Relaxed structures from a DFT study of the etch step Cl2(g) → Cl (held as an anion, near the surface but with no covalent bond to it) + Cl (on 1 S) (Cl2 breaking its Cl-Cl bond) on monolayer WS2

They can include metastable forms and reference structures, such as a clean host or a free molecule. Learned potentials proposed many of the starting structures, and made any amorphous part.

A slab (32 S and 16 W atoms), relaxed in r2SCAN+rVV10 with the first atom held:
48
Lattice="12.6823 0 0 -6.3411 10.9832 0 0 0 20" pbc="T T F"
S 1.585 0.915 6
S 4.756 0.915 5.999
S 7.927 0.914 6
S 11.097 0.916 6
S 0 3.661 6
S 3.171 3.662 5.999
S 6.341 3.662 5.999
S 9.513 3.661 6
S -1.585 6.406 6
S 1.586 6.407 5.999
S 4.757 6.408 6
S 7.926 6.408 6
S -3.171 9.153 6
S 0.002 9.154 6
S 3.17 9.153 5.999
S 6.343 9.152 6
W 0 1.831 7.562
W 3.171 1.831 7.562
W 6.342 1.832 7.561
W 9.512 1.83 7.562
W -1.585 4.577 7.563
W 1.586 4.576 7.562
W 4.756 4.577 7.562
W 7.927 4.576 7.561
W -3.171 7.322 7.562
W 0 7.322 7.561
W 3.171 7.322 7.562
W 6.341 7.323 7.563
W -4.755 10.068 7.563
W -1.585 10.069 7.561
W 1.585 10.068 7.563
W 4.756 10.068 7.561
S 1.586 0.916 9.124
S 4.757 0.916 9.123
S 7.926 0.917 9.124
S 11.097 0.915 9.123
S 0.001 3.662 9.125
S 3.171 3.661 9.124
S 6.342 3.661 9.124
S 9.511 3.662 9.125
S -1.585 6.408 9.124
S 1.585 6.407 9.124
S 4.755 6.407 9.124
S 7.926 6.406 9.124
S -3.169 9.153 9.124
S -0.001 9.153 9.124
S 3.172 9.153 9.125
S 6.341 9.154 9.125

A slab (2 Cl, 32 S and 16 W atoms), relaxed in r2SCAN+rVV10 with the first atom held:
50
Lattice="12.6823 0 0 -6.3411 10.9832 0 0 0 20" pbc="T T F"
S 1.585 0.915 6
S 4.76 0.915 6
S 7.927 0.915 6.004
S 11.093 0.915 6.001
S -0.001 3.666 6.001
S 3.172 3.666 6
S 6.342 3.662 6.004
S 9.513 3.662 6.005
S -1.585 6.408 6.004
S 1.586 6.408 6.004
S 4.757 6.408 6.005
S 7.927 6.407 6.005
S -3.168 9.151 6.001
S 0.001 9.154 6.004
S 3.17 9.153 6.004
S 6.34 9.151 6.001
W -0.006 1.835 7.559
W 3.177 1.835 7.559
W 6.342 1.832 7.566
W 9.512 1.83 7.567
W -1.585 4.578 7.567
W 1.586 4.576 7.566
W 4.755 4.577 7.567
W 7.927 4.577 7.567
W -3.17 7.322 7.567
W 0 7.323 7.566
W 3.171 7.323 7.567
W 6.341 7.324 7.567
W -4.755 10.062 7.561
W -1.586 10.07 7.565
W 1.585 10.068 7.567
W 4.757 10.07 7.565
S 1.586 0.917 9.099
S 4.755 0.917 9.128
S 7.927 0.916 9.129
S 11.099 0.916 9.127
S 0 3.661 9.128
S 3.171 3.66 9.128
S 6.341 3.662 9.129
S 9.512 3.662 9.13
S -1.585 6.408 9.129
S 1.585 6.407 9.128
S 4.755 6.407 9.129
S 7.926 6.407 9.129
S -3.17 9.154 9.129
S -0.001 9.154 9.128
S 3.172 9.154 9.129
S 6.342 9.155 9.129
Cl 1.595 0.871 11.891
Cl 1.612 0.87 13.924

A slab (2 Cl, 32 S and 16 W atoms), relaxed in r2SCAN+rVV10 with the first atom held:
50
Lattice="12.6823 0 0 -6.3411 10.9832 0 0 0 20" pbc="T T F"
S 1.585 0.915 6
S 4.757 0.915 5.999
S 7.928 0.914 5.999
S 11.099 0.916 6
S 0.001 3.661 5.999
S 3.172 3.661 5.998
S 6.342 3.661 5.998
S 9.514 3.661 5.998
S -1.584 6.407 5.998
S 1.587 6.407 5.998
S 4.757 6.407 5.998
S 7.929 6.407 5.998
S -3.17 9.153 5.999
S 0.002 9.154 6
S 3.171 9.153 5.999
S 6.344 9.153 5.998
W 0.001 1.831 7.564
W 3.172 1.83 7.561
W 6.343 1.831 7.561
W 9.513 1.83 7.561
W -1.584 4.578 7.561
W 1.587 4.577 7.56
W 4.757 4.576 7.561
W 7.928 4.576 7.56
W -3.17 7.322 7.561
W 0.001 7.323 7.56
W 3.172 7.323 7.561
W 6.342 7.321 7.559
W -4.754 10.068 7.562
W -1.584 10.069 7.561
W 1.586 10.068 7.563
W 4.757 10.068 7.56
S 1.589 0.916 9.123
S 4.757 0.916 9.123
S 7.928 0.917 9.124
S 11.096 0.915 9.123
S 0.001 3.664 9.123
S 3.172 3.661 9.124
S 6.343 3.661 9.123
S 9.513 3.661 9.124
S -1.584 6.408 9.123
S 1.586 6.407 9.123
S 4.757 6.406 9.122
S 7.927 6.405 9.122
S 6.342 9.15 9.121
S -3.169 9.153 9.125
S 0 9.153 9.124
S 3.174 9.153 9.125
Cl 0.001 1.883 12.329
Cl 6.341 10.876 12.323
